Relaxed structures from a DFT study of S on As's site at the Ga core of the 30° Shockley partial in GaAs (F-43m)

They can include metastable forms and reference structures, such as a clean host or a free molecule. Learned potentials proposed many of the starting structures, and made any amorphous part.

The defect in the dipole's cell (As287Ga288S, charge +1), relaxed in r2SCAN:
576
Lattice="21.4436 -19.6645 0.9696 20.3312 19.6645 -0.8532 0 0 16.0337" pbc="T T T"
As 12.494 9.406 -0.36
Ga 28.719 10.226 -0.287
As 17.196 6.133 -0.184
As 24.148 6.123 -0.153
Ga 19.515 6.942 -0.151
Ga 26.449 6.942 -0.204
As 19.488 9.395 -0.164
As 26.424 9.39 -0.21
Ga 14.828 10.215 -0.234
Ga 21.803 10.208 -0.158
As 14.854 12.678 -0.207
Ga 24.113 13.478 -0.15
Ga 17.262 3.682 -0.118
Ga 24.217 3.672 -0.098
As 21.804 12.662 -0.122
Ga 17.187 13.486 -0.132
As 24.136 15.931 -0.075
Ga 22.026 0.399 0.046
As 17.25 15.942 -0.046
Ga 19.581 16.777 -0.019
As 12.97 -0.456 0.142
Ga 15.216 0.414 0.053
Ga 26.863 -2.862 0.239
Ga 12.989 -2.917 0.287
As 29.295 -6.937 0.402
As 31.647 -3.587 0.4
Ga 10.73 -6.303 0.469
Ga 31.623 -6.073 0.496
As 10.758 -3.895 0.476
As 8.393 -7.007 0.595
Ga 6.099 -2.902 0.72
Ga 34.003 -2.818 0.866
As 6.138 -0.428 0.86
Ga 3.9 0.442 0.967
As 41.219 -0.423 1.099
Ga 38.931 0.411 1.163
As 4.216 2.884 1.203
As 34.166 -0.377 1.291
Ga 6.579 3.686 1.267
As 6.635 6.143 1.369
Ga 34.493 3.76 1.514
As 34.53 6.196 1.538
Ga 8.981 6.928 1.557
Ga 11.328 10.251 1.617
As 11.428 2.809 1.683
As 32.205 2.976 1.654
As 13.689 6.13 1.721
Ga 29.904 6.991 1.675
As 29.895 9.43 1.688
As 9.582 -0.622 1.764
Ga 13.744 3.674 1.798
As 27.62 6.136 1.787
Ga 16.017 6.946 1.805
As 16 9.403 1.784
As 22.96 9.389 1.842
Ga 18.325 10.213 1.838
Ga 25.268 10.203 1.804
As 25.262 12.653 1.835
As 18.435 2.857 1.91
As 25.389 2.854 1.904
Ga 20.747 3.671 1.92
Ga 27.683 3.684 1.85
As 20.679 6.123 1.861
Ga 22.99 6.938 1.853
As 18.339 12.669 1.875
Ga 20.658 13.487 1.893
As 23.221 -0.421 2.048
As 30.042 -0.416 1.96
Ga 25.519 0.401 2.011
As 20.708 15.943 1.977
Ga 23.024 16.774 1.959
As 16.28 -0.415 2.113
Ga 11.766 0.396 2.075
Ga 18.578 0.408 2.07
As 18.711 -16.788 2.199
Ga 21.03 -15.957 2.169
As 21.103 -13.503 2.249
As 21.046 -3.685 2.19
Ga 16.412 -2.867 2.216
Ga 23.358 -2.872 2.192
Ga 16.504 -12.662 2.313
Ga 23.425 -12.685 2.26
As 16.504 -10.215 2.334
As 23.449 -10.229 2.288
Ga 18.815 -9.402 2.29
Ga 25.774 -9.417 2.332
As 18.792 -6.951 2.273
As 25.767 -6.96 2.306
Ga 21.104 -6.138 2.257
As 14.118 -3.704 2.306
As 28.051 -3.684 2.286
Ga 30.371 -2.833 2.324
Ga 14.158 -6.156 2.351
Ga 28.093 -6.141 2.379
Ga 9.556 -3.01 2.408
Ga 32.171 0.637 2.378
As 30.449 -10.26 2.484
Ga 11.877 -9.437 2.467
As 11.863 -6.997 2.494
As 32.793 -6.936 2.536
Ga 7.233 -6.201 2.615
As 7.251 -3.757 2.67
Ga 7.492 0.413 2.747
Ga 35.135 -6.155 2.758
As 35.192 -3.697 2.847
Ga 37.547 -2.893 2.939
As 2.829 -0.425 2.976
Ga 0.544 0.42 3.037
As 37.79 -0.439 3.15
Ga 35.511 0.362 3.252
As 7.793 2.826 3.26
As 35.616 2.854 3.46
Ga 10.169 3.585 3.608
As 10.163 6.071 3.594
Ga 33.38 6.998 3.562
As 12.494 9.404 3.649
Ga 31.075 3.844 3.675
As 31.054 6.258 3.675
Ga 12.492 6.929 3.699
Ga 28.736 10.221 3.715
As 14.929 2.854 3.846
As 28.841 2.856 3.838
As 17.19 6.126 3.826
Ga 26.462 6.95 3.8
As 19.489 9.393 3.844
As 26.432 9.399 3.796
Ga 14.826 10.218 3.777
As 14.846 12.681 3.808
As 21.923 2.853 3.932
Ga 17.256 3.672 3.895
Ga 24.224 3.671 3.906
As 24.16 6.124 3.853
Ga 19.512 6.939 3.859
Ga 21.806 10.21 3.851
As 21.816 12.667 3.885
Ga 17.178 13.486 3.883
Ga 24.129 13.487 3.858
As 24.18 15.945 3.931
Ga 22.064 0.402 4.043
Ga 28.909 0.374 3.982
As 17.233 15.942 3.976
Ga 19.561 16.774 3.996
As 19.77 -0.417 4.064
As 26.627 -0.426 4.058
Ga 15.059 0.41 4.087
As 22.173 -16.782 4.168
Ga 17.577 -15.96 4.23
Ga 24.506 -15.953 4.182
As 17.58 -3.688 4.217
As 24.531 -3.694 4.22
Ga 19.882 -2.868 4.185
As 12.734 -0.435 4.198
As 17.64 -13.503 4.298
As 24.581 -13.499 4.267
Ga 19.952 -12.681 4.263
Ga 26.915 -12.687 4.332
As 19.967 -10.225 4.291
Ga 22.284 -9.41 4.289
As 15.33 -6.961 4.34
As 22.267 -6.957 4.271
Ga 17.635 -6.139 4.279
Ga 24.587 -6.148 4.295
Ga 12.942 -2.884 4.299
Ga 26.847 -2.871 4.255
As 13.052 -10.235 4.437
As 26.949 -10.226 4.351
Ga 15.353 -9.407 4.35
As 29.298 -6.937 4.409
As 31.659 -3.588 4.401
Ga 29.284 -9.411 4.46
Ga 10.672 -6.14 4.486
Ga 31.628 -6.073 4.501
As 10.638 -3.662 4.5
As 8.386 -6.996 4.601
Ga 6.169 -2.904 4.723
As 6.413 -0.44 4.818
Ga 34.038 -2.85 4.855
Ga 4.086 0.416 4.939
Ga 32.255 0.649 4.863
As 41.15 -0.425 5.131
Ga 38.865 0.414 5.206
As 4.241 2.873 5.201
As 34.375 -0.434 5.279
Ga 6.592 3.675 5.26
As 6.644 6.137 5.365
Ga 34.51 3.76 5.479
As 34.538 6.198 5.54
As 32.229 2.978 5.627
Ga 8.985 6.927 5.558
Ga 11.327 10.253 5.625
As 11.385 2.785 5.714
As 13.677 6.113 5.734
Ga 29.899 7.008 5.704
As 29.892 9.442 5.711
Ga 13.724 3.65 5.815
Ga 27.669 3.686 5.825
As 27.618 6.139 5.796
Ga 16.009 6.936 5.814
As 15.996 9.395 5.791
Ga 18.324 10.207 5.845
Ga 25.269 10.196 5.813
As 25.258 12.645 5.849
As 30.245 -0.354 5.947
As 18.445 2.858 5.916
As 25.379 2.853 5.918
Ga 20.757 3.671 5.928
As 20.684 6.123 5.868
Ga 22.995 6.935 5.858
As 22.961 9.386 5.85
As 18.342 12.663 5.879
Ga 20.662 13.486 5.897
Ga 18.597 0.409 6.041
Ga 25.485 0.4 6.048
As 20.716 15.942 5.976
Ga 23.032 16.78 5.952
As 16.306 -0.42 6.06
As 23.196 -0.424 6.076
As 18.713 -16.786 6.219
Ga 21.03 -15.954 6.187
As 21.042 -3.687 6.205
Ga 16.414 -2.871 6.21
Ga 23.353 -2.874 6.205
As 21.101 -13.499 6.26
Ga 16.508 -12.659 6.316
Ga 23.422 -12.676 6.271
As 16.507 -10.213 6.346
As 23.451 -10.221 6.297
Ga 18.816 -9.401 6.301
Ga 25.778 -9.409 6.343
As 18.79 -6.95 6.287
As 25.776 -6.95 6.315
Ga 14.164 -6.158 6.345
Ga 21.102 -6.139 6.269
As 14.122 -3.707 6.284
As 28.075 -3.663 6.289
Ga 30.399 -2.79 6.318
Ga 11.626 0.384 6.272
Ga 11.877 -9.439 6.439
As 11.867 -7 6.435
Ga 28.104 -6.126 6.385
As 30.45 -10.261 6.49
As 32.789 -6.935 6.547
Ga 7.229 -6.219 6.634
Ga 9.523 -3.009 6.625
As 7.226 -3.778 6.715
Ga 35.128 -6.15 6.778
As 35.173 -3.689 6.881
As 2.868 -0.417 6.915
Ga 7.349 0.433 6.947
Ga 37.525 -2.881 6.959
Ga 0.578 0.421 6.994
As 37.702 -0.419 7.205
As 9.516 -0.616 7.255
Ga 35.409 0.445 7.335
As 7.755 2.853 7.287
As 35.6 2.903 7.473
Ga 10.147 3.603 7.63
As 10.154 6.082 7.605
Ga 33.374 7.005 7.558
Ga 31.075 3.745 7.657
As 31.073 6.189 7.673
Ga 12.488 6.933 7.708
As 12.494 9.407 7.657
Ga 28.725 10.217 7.731
As 28.816 2.883 7.836
As 17.197 6.133 7.833
Ga 26.457 6.937 7.81
As 26.428 9.386 7.808
Ga 14.828 10.215 7.785
As 14.854 12.678 7.813
Ga 29.002 0.438 7.91
As 14.95 2.852 7.851
As 21.923 2.851 7.948
Ga 17.264 3.682 7.898
Ga 24.228 3.67 7.922
As 24.154 6.121 7.866
Ga 19.516 6.941 7.865
As 19.489 9.394 7.853
Ga 21.804 10.207 7.858
As 21.805 12.661 7.894
Ga 17.186 13.486 7.885
Ga 24.114 13.477 7.866
As 24.137 15.931 7.941
As 26.705 -0.413 8.034
As 17.25 15.943 7.972
Ga 19.581 16.777 7.998
As 19.728 -0.415 8.082
Ga 15.216 0.414 8.07
Ga 22.03 0.399 8.063
As 22.185 -16.783 8.174
Ga 17.58 -15.954 8.244
Ga 24.517 -15.956 8.183
As 17.564 -3.683 8.228
As 24.543 -3.685 8.226
Ga 19.869 -2.866 8.195
As 12.971 -0.457 8.158
As 17.641 -13.498 8.306
As 24.586 -13.501 8.268
Ga 19.953 -12.678 8.273
Ga 26.921 -12.697 8.334
As 19.971 -10.223 8.3
Ga 22.288 -9.407 8.299
As 22.274 -6.953 8.279
Ga 17.623 -6.136 8.289
Ga 24.595 -6.14 8.302
Ga 12.989 -2.917 8.304
Ga 26.862 -2.862 8.253
As 13.031 -10.214 8.443
As 26.951 -10.232 8.357
Ga 15.342 -9.405 8.357
As 15.315 -6.955 8.351
As 29.294 -6.939 8.418
As 31.64 -3.589 8.41
Ga 29.284 -9.414 8.467
Ga 10.731 -6.304 8.486
Ga 31.622 -6.074 8.512
As 10.759 -3.896 8.493
As 8.395 -7.014 8.614
Ga 6.1 -2.903 8.736
Ga 33.992 -2.816 8.878
As 6.139 -0.429 8.876
Ga 3.901 0.442 8.984
As 41.219 -0.423 9.118
Ga 38.931 0.412 9.178
As 4.217 2.884 9.221
As 34.162 -0.367 9.304
Ga 6.58 3.686 9.284
As 6.636 6.144 9.386
Ga 34.504 3.767 9.506
As 34.532 6.202 9.544
Ga 8.981 6.928 9.574
Ga 11.328 10.252 9.635
As 11.427 2.809 9.699
As 32.203 3.014 9.681
As 13.689 6.13 9.738
Ga 29.91 6.986 9.69
As 29.897 9.426 9.715
As 9.582 -0.622 9.781
Ga 13.744 3.674 9.814
As 27.624 6.135 9.809
Ga 16.017 6.945 9.822
As 16 9.402 9.801
Ga 25.268 10.203 9.819
As 18.436 2.857 9.927
As 25.399 2.855 9.933
Ga 20.748 3.671 9.936
Ga 27.695 3.683 9.867
As 20.68 6.123 9.878
Ga 22.99 6.938 9.868
As 22.961 9.389 9.858
Ga 18.326 10.213 9.854
As 18.339 12.669 9.891
As 25.263 12.653 9.851
Ga 20.659 13.487 9.91
As 30.046 -0.411 9.977
Ga 25.525 0.401 10.026
As 20.709 15.943 9.994
Ga 23.025 16.774 9.975
As 16.28 -0.415 10.13
As 23.225 -0.42 10.066
Ga 11.766 0.396 10.092
Ga 18.578 0.409 10.086
As 18.717 -16.788 10.229
Ga 21.035 -15.956 10.195
As 21.047 -3.684 10.207
Ga 16.412 -2.867 10.233
Ga 23.359 -2.871 10.209
As 21.104 -13.502 10.267
Ga 16.507 -12.659 10.323
Ga 23.427 -12.684 10.278
As 16.506 -10.213 10.349
As 23.45 -10.228 10.306
Ga 18.816 -9.401 10.306
Ga 25.776 -9.415 10.35
As 25.769 -6.958 10.323
As 18.793 -6.95 10.29
Ga 21.105 -6.136 10.274
As 14.118 -3.703 10.323
As 28.053 -3.679 10.302
Ga 30.374 -2.83 10.338
Ga 32.165 0.679 10.346
Ga 14.158 -6.156 10.368
Ga 28.095 -6.138 10.395
Ga 9.557 -3.01 10.424
As 30.449 -10.259 10.501
Ga 11.877 -9.437 10.479
As 11.863 -6.997 10.511
As 32.793 -6.934 10.553
Ga 7.234 -6.202 10.63
As 7.251 -3.758 10.686
Ga 35.133 -6.148 10.776
Ga 7.493 0.413 10.763
As 35.186 -3.685 10.864
Ga 37.546 -2.893 10.955
As 2.83 -0.425 10.993
Ga 0.546 0.42 11.053
As 37.788 -0.437 11.167
Ga 35.507 0.356 11.267
As 7.795 2.827 11.276
As 35.594 2.849 11.469
Ga 10.17 3.586 11.625
As 10.163 6.071 11.611
Ga 33.387 7.003 11.563
Ga 31.068 3.85 11.674
As 31.064 6.259 11.713
Ga 12.492 6.93 11.716
As 12.494 9.405 11.666
Ga 28.734 10.226 11.732
As 17.19 6.126 11.842
Ga 26.458 6.953 11.813
As 26.431 9.402 11.813
Ga 14.826 10.219 11.793
As 14.846 12.683 11.822
As 28.854 2.849 11.879
As 14.928 2.854 11.862
As 21.92 2.853 11.95
Ga 17.255 3.672 11.911
Ga 24.22 3.673 11.923
As 24.157 6.125 11.87
Ga 19.511 6.939 11.874
As 19.489 9.394 11.86
Ga 21.806 10.211 11.867
As 21.816 12.667 11.901
Ga 17.179 13.487 11.899
Ga 24.129 13.487 11.873
As 24.181 15.946 11.947
Ga 28.916 0.365 12.005
As 17.233 15.943 11.992
Ga 19.562 16.774 12.012
As 19.769 -0.418 12.081
As 26.63 -0.424 12.076
Ga 15.058 0.41 12.104
Ga 22.063 0.402 12.059
As 22.18 -16.783 12.19
Ga 24.511 -15.952 12.201
As 17.58 -3.69 12.234
As 24.534 -3.692 12.238
Ga 19.882 -2.869 12.202
As 12.734 -0.435 12.215
Ga 17.572 -15.958 12.255
As 17.637 -13.503 12.312
As 24.583 -13.498 12.285
Ga 19.952 -12.681 12.28
Ga 26.916 -12.685 12.349
As 19.966 -10.226 12.308
Ga 22.284 -9.41 12.306
As 22.268 -6.956 12.288
Ga 17.634 -6.141 12.296
Ga 24.589 -6.146 12.313
Ga 12.942 -2.884 12.316
Ga 26.852 -2.87 12.272
As 26.951 -10.224 12.368
Ga 15.354 -9.408 12.365
As 15.33 -6.962 12.357
As 29.299 -6.933 12.426
As 31.657 -3.584 12.418
As 13.051 -10.233 12.452
Ga 29.285 -9.409 12.478
Ga 10.671 -6.14 12.503
Ga 31.63 -6.073 12.519
As 10.638 -3.662 12.517
As 8.384 -6.992 12.619
Ga 6.169 -2.903 12.738
As 6.414 -0.439 12.834
Ga 32.246 0.66 12.835
Ga 34.028 -2.84 12.873
Ga 4.088 0.416 12.955
As 41.149 -0.425 13.147
Ga 38.863 0.414 13.222
As 4.246 2.873 13.219
As 34.368 -0.408 13.305
Ga 6.595 3.676 13.277
As 6.646 6.137 13.382
Ga 34.52 3.757 13.492
S 32.227 3.019 13.626
As 34.513 6.191 13.557
Ga 8.987 6.928 13.575
Ga 11.328 10.253 13.642
As 11.385 2.785 13.731
Ga 29.887 7.018 13.722
As 29.889 9.449 13.729
Ga 13.724 3.65 13.832
Ga 27.658 3.695 13.844
As 13.677 6.113 13.751
As 27.61 6.145 13.814
Ga 16.009 6.936 13.83
As 15.997 9.395 13.807
Ga 25.266 10.199 13.829
As 18.441 2.857 13.932
As 25.373 2.854 13.934
Ga 20.751 3.671 13.943
As 20.681 6.123 13.884
Ga 22.991 6.937 13.874
As 22.959 9.388 13.866
Ga 18.324 10.207 13.861
As 25.256 12.648 13.866
As 18.342 12.664 13.896
Ga 20.662 13.486 13.913
As 30.257 -0.322 13.978
As 20.716 15.942 13.992
Ga 23.032 16.78 13.968
As 16.304 -0.421 14.077
As 23.193 -0.425 14.092
Ga 18.596 0.408 14.058
Ga 25.481 0.4 14.065
As 18.71 -16.787 14.237
Ga 21.031 -15.953 14.204
As 21.041 -3.689 14.222
Ga 16.413 -2.872 14.226
Ga 23.352 -2.875 14.222
As 21.101 -13.498 14.277
Ga 16.504 -12.676 14.332
Ga 23.424 -12.675 14.288
As 23.453 -10.219 14.314
Ga 18.811 -9.409 14.318
As 18.787 -6.956 14.304
As 25.782 -6.943 14.332
Ga 21.1 -6.142 14.286
As 14.121 -3.708 14.301
As 28.088 -3.647 14.308
Ga 30.419 -2.776 14.343
Ga 11.626 0.384 14.289
As 16.498 -10.225 14.363
Ga 25.781 -9.404 14.36
Ga 14.163 -6.159 14.362
Ga 28.112 -6.116 14.402
As 30.451 -10.26 14.507
Ga 11.877 -9.438 14.456
As 11.866 -7 14.452
As 32.79 -6.934 14.564
Ga 7.227 -6.214 14.65
Ga 9.523 -3.008 14.642
As 7.225 -3.774 14.732
Ga 35.129 -6.147 14.791
As 35.172 -3.683 14.893
As 2.868 -0.417 14.931
Ga 37.525 -2.881 14.975
Ga 0.579 0.421 15.009
Ga 7.349 0.434 14.964
As 37.702 -0.419 15.221
As 9.516 -0.615 15.272
As 7.757 2.853 15.305
Ga 35.41 0.434 15.37
As 35.566 2.894 15.495
Ga 10.148 3.603 15.648
As 10.154 6.082 15.622
Ga 33.381 7.007 15.591
Ga 31.064 3.761 15.722
As 31.078 6.195 15.676
Ga 12.489 6.933 15.725
As 28.815 2.878 15.838
Ga 28.993 0.433 15.946
As 14.95 2.852 15.869
As 21.915 2.85 15.961
As 19.726 -0.416 16.098
As 26.697 -0.412 16.051
As 22.187 -16.784 16.188
Ga 24.519 -15.955 16.198
As 17.563 -3.685 16.244
As 24.544 -3.685 16.243
Ga 19.868 -2.867 16.211
Ga 17.563 -15.954 16.251
As 17.634 -13.5 16.326
As 24.586 -13.5 16.284
Ga 19.95 -12.681 16.289
As 19.968 -10.226 16.317
Ga 22.286 -9.409 16.315
As 22.274 -6.954 16.295
Ga 17.622 -6.138 16.306
Ga 24.595 -6.141 16.319
Ga 26.922 -12.696 16.35
As 26.952 -10.231 16.374
Ga 15.342 -9.407 16.376
As 15.314 -6.958 16.367
As 13.03 -10.214 16.461
Ga 29.284 -9.413 16.484
